Relaxed structures from a DFT study of these cases:
- a single Ru adatom on Mo(110)
- a 2-atom Ru cluster on Mo(110)
- a 3-atom Ru cluster on Mo(110)
- a 4-atom Ru cluster on Mo(110)
- a 5-atom Ru cluster on Mo(110)
- a 6-atom Ru cluster on Mo(110)

They can include metastable forms and reference structures, such as a clean host or a free molecule. Learned potentials proposed many of the starting structures, and made any amorphous part.

A slab (Mo96Ru6), relaxed in RPBE with the first 48 atoms held:
102
Lattice="10.9981 -7.7769 0 7.3321 10.3691 0 0 0 25.4533" pbc="T T F"
Mo 7.332 -5.185 2.02
Mo 10.081 -5.185 2.02
Mo 3.667 -2.592 2.02
Mo 6.416 -2.592 2.02
Mo 9.165 -2.592 2.02
Mo 11.915 -2.592 2.02
Mo 0 0 2.02
Mo 2.749 0 2.02
Mo 5.499 0 2.02
Mo 8.248 0 2.02
Mo 10.998 0 2.02
Mo 13.748 0 2.02
Mo 1.833 2.592 2.02
Mo 4.583 2.592 2.02
Mo 7.332 2.592 2.02
Mo 10.081 2.592 2.02
Mo 12.832 2.592 2.02
Mo 15.581 2.592 2.02
Mo 3.667 5.185 2.02
Mo 6.416 5.185 2.02
Mo 9.165 5.185 2.02
Mo 11.915 5.185 2.02
Mo 5.499 7.777 2.02
Mo 8.248 7.777 2.02
Mo 9.165 -6.481 4.265
Mo 5.499 -3.889 4.265
Mo 8.248 -3.889 4.265
Mo 10.998 -3.889 4.265
Mo 1.833 -1.296 4.265
Mo 4.583 -1.296 4.265
Mo 7.332 -1.296 4.265
Mo 10.081 -1.296 4.265
Mo 12.832 -1.296 4.265
Mo 0.916 1.296 4.265
Mo 3.667 1.296 4.265
Mo 6.416 1.296 4.265
Mo 9.165 1.296 4.265
Mo 11.915 1.296 4.265
Mo 14.664 1.296 4.265
Mo 2.749 3.889 4.265
Mo 5.499 3.889 4.265
Mo 8.248 3.889 4.265
Mo 10.998 3.889 4.265
Mo 13.748 3.889 4.265
Mo 4.583 6.48 4.265
Mo 7.332 6.48 4.265
Mo 10.081 6.48 4.265
Mo 6.416 9.073 4.265
Mo 7.363 -5.172 6.501
Mo 10.115 -5.173 6.502
Mo 6.385 -2.605 6.502
Mo 9.15 -2.593 6.527
Mo 11.908 -2.595 6.525
Mo 0.001 0.002 6.548
Mo 2.748 -0.002 6.548
Mo 5.495 0.005 6.539
Mo 8.237 -0.001 6.529
Mo 10.96 -0.014 6.492
Mo 13.704 -0.022 6.49
Mo 16.46 -0.011 6.492
Mo 1.868 2.601 6.5
Mo 4.62 2.604 6.492
Mo 7.376 2.614 6.49
Mo 10.12 2.606 6.492
Mo 12.843 2.593 6.529
Mo 15.585 2.588 6.539
Mo 3.664 5.183 6.52
Mo 6.417 5.187 6.52
Mo 9.172 5.187 6.525
Mo 11.929 5.186 6.527
Mo 8.213 7.768 6.5
Mo 10.965 7.766 6.502
Mo 15.566 -1.29 8.649
Mo 5.513 3.883 8.649
Mo 5.496 -3.878 8.66
Mo 8.252 -3.898 8.659
Mo 10.998 -3.895 8.66
Mo 10.047 -1.311 8.741
Mo 12.81 -1.304 8.656
Mo 9.174 1.33 8.737
Mo 11.906 1.262 8.738
Mo 2.764 3.87 8.651
Mo 8.27 3.896 8.656
Mo 11.033 3.902 8.742
Mo 7.318 6.499 8.651
Mo 10.082 6.487 8.66
Mo 9.223 -6.439 8.775
Mo 4.524 -1.338 8.776
Mo 7.295 -1.34 8.758
Mo 14.643 1.242 8.761
Mo 0.98 1.335 8.785
Mo 3.705 1.343 8.78
Mo 6.436 1.349 8.762
Mo 17.373 1.25 8.78
Mo 13.785 3.932 8.758
Mo 9.1 9.034 8.785
Ru 5.725 -0.042 10.543
Ru 15.361 2.632 10.541
Ru 8.55 -0.087 10.55
Ru 2.844 -0.035 10.559
Ru 18.243 2.626 10.559
Ru 12.534 2.677 10.55

A slab (Mo96Ru6), relaxed in PBEsol with the first 48 atoms held:
102
Lattice="10.8412 -7.6659 0 7.2275 10.2212 0 0 0 25.0901" pbc="T T F"
Mo 7.227 -5.111 1.991
Mo 9.938 -5.111 1.991
Mo 3.614 -2.555 1.991
Mo 6.324 -2.555 1.991
Mo 9.034 -2.555 1.991
Mo 11.745 -2.555 1.991
Mo 0 0 1.991
Mo 2.71 0 1.991
Mo 5.42 0 1.991
Mo 8.13 0 1.991
Mo 10.841 0 1.991
Mo 13.552 0 1.991
Mo 1.807 2.555 1.991
Mo 4.517 2.555 1.991
Mo 7.227 2.555 1.991
Mo 9.937 2.555 1.991
Mo 12.649 2.555 1.991
Mo 15.359 2.555 1.991
Mo 3.614 5.111 1.991
Mo 6.324 5.111 1.991
Mo 9.035 5.111 1.991
Mo 11.745 5.111 1.991
Mo 5.42 7.666 1.991
Mo 8.13 7.666 1.991
Mo 9.034 -6.388 4.205
Mo 5.42 -3.833 4.205
Mo 8.13 -3.833 4.205
Mo 10.841 -3.833 4.205
Mo 1.807 -1.277 4.205
Mo 4.517 -1.277 4.205
Mo 7.227 -1.278 4.205
Mo 9.938 -1.278 4.205
Mo 12.649 -1.277 4.205
Mo 0.903 1.277 4.205
Mo 3.614 1.277 4.205
Mo 6.324 1.277 4.205
Mo 9.034 1.277 4.205
Mo 11.745 1.277 4.205
Mo 14.455 1.277 4.205
Mo 2.71 3.833 4.205
Mo 5.42 3.833 4.205
Mo 8.13 3.833 4.205
Mo 10.841 3.833 4.205
Mo 13.552 3.833 4.205
Mo 4.517 6.388 4.205
Mo 7.227 6.388 4.205
Mo 9.938 6.388 4.205
Mo 6.324 8.944 4.205
Mo 7.257 -5.098 6.406
Mo 9.97 -5.099 6.407
Mo 6.294 -2.568 6.406
Mo 9.021 -2.555 6.431
Mo 11.738 -2.558 6.429
Mo 5.416 0.004 6.443
Mo 8.12 0 6.433
Mo 10.805 -0.013 6.399
Mo 13.511 -0.02 6.397
Mo 16.228 -0.01 6.397
Mo 1.84 2.563 6.405
Mo 4.552 2.566 6.397
Mo 7.268 2.575 6.397
Mo 9.973 2.568 6.399
Mo 12.658 2.556 6.433
Mo 15.363 2.551 6.443
Mo 3.612 5.109 6.423
Mo 6.326 5.113 6.423
Mo 9.041 5.114 6.429
Mo 11.758 5.11 6.432
Mo 8.098 7.658 6.406
Mo 10.81 7.654 6.408
Mo 0.002 0.002 6.452
Mo 2.709 -0.002 6.452
Mo 5.416 -3.825 8.545
Mo 8.136 -3.841 8.544
Mo 10.842 -3.833 8.544
Mo 12.629 -1.292 8.538
Mo 15.345 -1.278 8.528
Mo 2.724 3.82 8.532
Mo 5.434 3.833 8.528
Mo 8.15 3.847 8.538
Mo 7.214 6.402 8.532
Mo 9.937 6.389 8.544
Mo 9.115 -6.339 8.643
Mo 4.437 -1.327 8.643
Mo 7.174 -1.326 8.623
Mo 9.896 -1.284 8.621
Mo 11.728 1.233 8.609
Mo 14.414 1.216 8.63
Mo 17.1 1.225 8.649
Mo 3.678 1.331 8.648
Mo 6.363 1.338 8.631
Mo 9.05 1.322 8.609
Mo 10.883 3.839 8.621
Mo 13.606 3.881 8.623
Mo 0.991 1.324 8.654
Mo 8.946 8.897 8.654
Ru 8.376 -0.076 10.383
Ru 2.79 -0.03 10.392
Ru 5.616 -0.043 10.376
Ru 12.407 2.629 10.383
Ru 15.17 2.595 10.374
Ru 17.994 2.585 10.392

A slab (Mo96Ru6), relaxed in RPBE with the first 48 atoms held:
102
Lattice="10.9981 -7.7769 0 7.3321 10.3691 0 0 0 25.4533" pbc="T T F"
Mo 7.332 -5.185 2.02
Mo 10.081 -5.185 2.02
Mo 3.667 -2.592 2.02
Mo 6.416 -2.592 2.02
Mo 9.165 -2.592 2.02
Mo 11.915 -2.592 2.02
Mo 0 0 2.02
Mo 2.749 0 2.02
Mo 5.499 0 2.02
Mo 8.248 0 2.02
Mo 10.998 0 2.02
Mo 13.748 0 2.02
Mo 1.833 2.592 2.02
Mo 4.583 2.592 2.02
Mo 7.332 2.592 2.02
Mo 10.081 2.592 2.02
Mo 12.832 2.592 2.02
Mo 15.581 2.592 2.02
Mo 3.667 5.185 2.02
Mo 6.416 5.185 2.02
Mo 9.165 5.185 2.02
Mo 11.915 5.185 2.02
Mo 5.499 7.777 2.02
Mo 8.248 7.777 2.02
Mo 9.165 -6.481 4.265
Mo 5.499 -3.889 4.265
Mo 8.248 -3.889 4.265
Mo 10.998 -3.889 4.265
Mo 1.833 -1.296 4.265
Mo 4.583 -1.296 4.265
Mo 7.332 -1.296 4.265
Mo 10.081 -1.296 4.265
Mo 12.832 -1.296 4.265
Mo 0.916 1.296 4.265
Mo 3.667 1.296 4.265
Mo 6.416 1.296 4.265
Mo 9.165 1.296 4.265
Mo 11.915 1.296 4.265
Mo 14.664 1.296 4.265
Mo 2.749 3.889 4.265
Mo 5.499 3.889 4.265
Mo 8.248 3.889 4.265
Mo 10.998 3.889 4.265
Mo 13.748 3.889 4.265
Mo 4.583 6.48 4.265
Mo 7.332 6.48 4.265
Mo 10.081 6.48 4.265
Mo 6.416 9.073 4.265
Mo 10.085 -5.198 6.534
Mo 12.831 -5.166 6.493
Mo 3.681 -2.576 6.486
Mo 6.431 -2.579 6.498
Mo 9.17 -2.607 6.516
Mo 11.912 -2.588 6.51
Mo 14.659 -2.588 6.511
Mo 2.759 0.031 6.492
Mo 5.514 0.017 6.495
Mo 8.261 -0.011 6.51
Mo 11.002 -0.003 6.51
Mo 13.744 0.008 6.521
Mo 4.573 2.604 6.512
Mo 7.324 2.578 6.499
Mo 10.072 2.578 6.495
Mo 12.825 2.603 6.531
Mo 6.401 5.167 6.494
Mo 9.147 5.172 6.495
Mo 11.903 5.192 6.546
Mo 14.659 5.181 6.535
Mo 5.499 7.754 6.497
Mo 7.341 10.359 6.544
Mo 15.579 2.585 6.557
Mo 8.251 7.777 6.554
Mo 6.433 1.297 8.62
Mo 8.258 -3.92 8.677
Mo 10.999 -3.899 8.67
Mo 13.721 -3.879 8.652
Mo 7.366 -1.312 8.666
Mo 10.076 -1.308 8.663
Mo 12.835 -1.289 8.653
Mo 15.572 -1.291 8.654
Mo 1.955 -1.179 8.748
Mo 4.653 -1.208 8.668
Mo 3.656 1.337 8.651
Mo 9.187 1.267 8.654
Mo 11.908 1.291 8.675
Mo 14.662 1.312 8.668
Mo 8.194 3.803 8.679
Mo 10.956 3.794 8.746
Mo 5.474 3.901 8.658
Mo 16.483 3.859 8.735
Mo 11.914 -6.443 8.756
Mo 5.561 -3.834 8.756
Mo 13.669 3.946 8.787
Mo 7.257 6.416 8.754
Mo 10.054 6.497 8.828
Mo 6.421 9.013 8.806
Ru 3.805 -2.427 10.642
Ru 8.987 5.04 10.645
Ru 11.559 5.407 10.62
Ru 7.518 10.185 10.559
Ru 8.571 7.626 10.683
Ru 10.037 6.502 12.382

A slab (Mo96Ru6), relaxed in PBEsol with the first 48 atoms held:
102
Lattice="10.8412 -7.6659 0 7.2275 10.2212 0 0 0 25.0901" pbc="T T F"
Mo 7.227 -5.111 1.991
Mo 9.938 -5.111 1.991
Mo 3.614 -2.555 1.991
Mo 6.324 -2.555 1.991
Mo 9.034 -2.555 1.991
Mo 11.745 -2.555 1.991
Mo 0 0 1.991
Mo 2.71 0 1.991
Mo 5.42 0 1.991
Mo 8.13 0 1.991
Mo 10.841 0 1.991
Mo 13.552 0 1.991
Mo 1.807 2.555 1.991
Mo 4.517 2.555 1.991
Mo 7.227 2.555 1.991
Mo 9.937 2.555 1.991
Mo 12.649 2.555 1.991
Mo 15.359 2.555 1.991
Mo 3.614 5.111 1.991
Mo 6.324 5.111 1.991
Mo 9.035 5.111 1.991
Mo 11.745 5.111 1.991
Mo 5.42 7.666 1.991
Mo 8.13 7.666 1.991
Mo 9.034 -6.388 4.205
Mo 5.42 -3.833 4.205
Mo 8.13 -3.833 4.205
Mo 10.841 -3.833 4.205
Mo 1.807 -1.277 4.205
Mo 4.517 -1.277 4.205
Mo 7.227 -1.278 4.205
Mo 9.938 -1.278 4.205
Mo 12.649 -1.277 4.205
Mo 0.903 1.277 4.205
Mo 3.614 1.277 4.205
Mo 6.324 1.277 4.205
Mo 9.034 1.277 4.205
Mo 11.745 1.277 4.205
Mo 14.455 1.277 4.205
Mo 2.71 3.833 4.205
Mo 5.42 3.833 4.205
Mo 8.13 3.833 4.205
Mo 10.841 3.833 4.205
Mo 13.552 3.833 4.205
Mo 4.517 6.388 4.205
Mo 7.227 6.388 4.205
Mo 9.938 6.388 4.205
Mo 6.324 8.944 4.205
Mo 9.94 -5.125 6.436
Mo 12.645 -5.095 6.4
Mo 9.038 -2.57 6.419
Mo 11.742 -2.552 6.413
Mo 14.449 -2.551 6.414
Mo 3.628 -2.539 6.391
Mo 6.34 -2.547 6.403
Mo 2.72 0.031 6.394
Mo 5.435 0.015 6.401
Mo 8.144 -0.01 6.414
Mo 10.846 -0.003 6.413
Mo 13.549 0.009 6.423
Mo 7.222 2.544 6.406
Mo 9.931 2.542 6.4
Mo 4.508 2.567 6.416
Mo 12.644 2.566 6.434
Mo 6.309 5.096 6.399
Mo 9.017 5.099 6.399
Mo 14.451 5.104 6.44
Mo 5.42 7.648 6.404
Mo 7.235 10.212 6.449
Mo 15.356 2.549 6.459
Mo 11.735 5.116 6.451
Mo 8.132 7.667 6.457
Mo 10.838 -3.839 8.55
Mo 13.526 -3.821 8.531
Mo 7.266 -1.293 8.546
Mo 9.934 -1.29 8.541
Mo 12.651 -1.27 8.531
Mo 15.341 -1.273 8.534
Mo 4.598 -1.18 8.542
Mo 9.057 1.244 8.535
Mo 3.607 1.322 8.534
Mo 6.342 1.279 8.501
Mo 14.445 1.296 8.55
Mo 5.391 3.845 8.539
Mo 11.747 -6.339 8.63
Mo 8.147 -3.863 8.556
Mo 5.486 -3.769 8.627
Mo 1.935 -1.149 8.614
Mo 11.74 1.266 8.554
Mo 8.072 3.74 8.553
Mo 10.793 3.732 8.618
Mo 16.254 3.796 8.614
Mo 7.145 6.31 8.627
Mo 13.474 3.891 8.665
Mo 9.906 6.404 8.681
Mo 6.322 8.874 8.672
Ru 11.384 5.338 10.45
Ru 7.428 10.022 10.393
Ru 3.744 -2.388 10.476
Ru 8.854 4.977 10.483
Ru 8.447 7.525 10.508
Ru 9.889 6.419 12.18
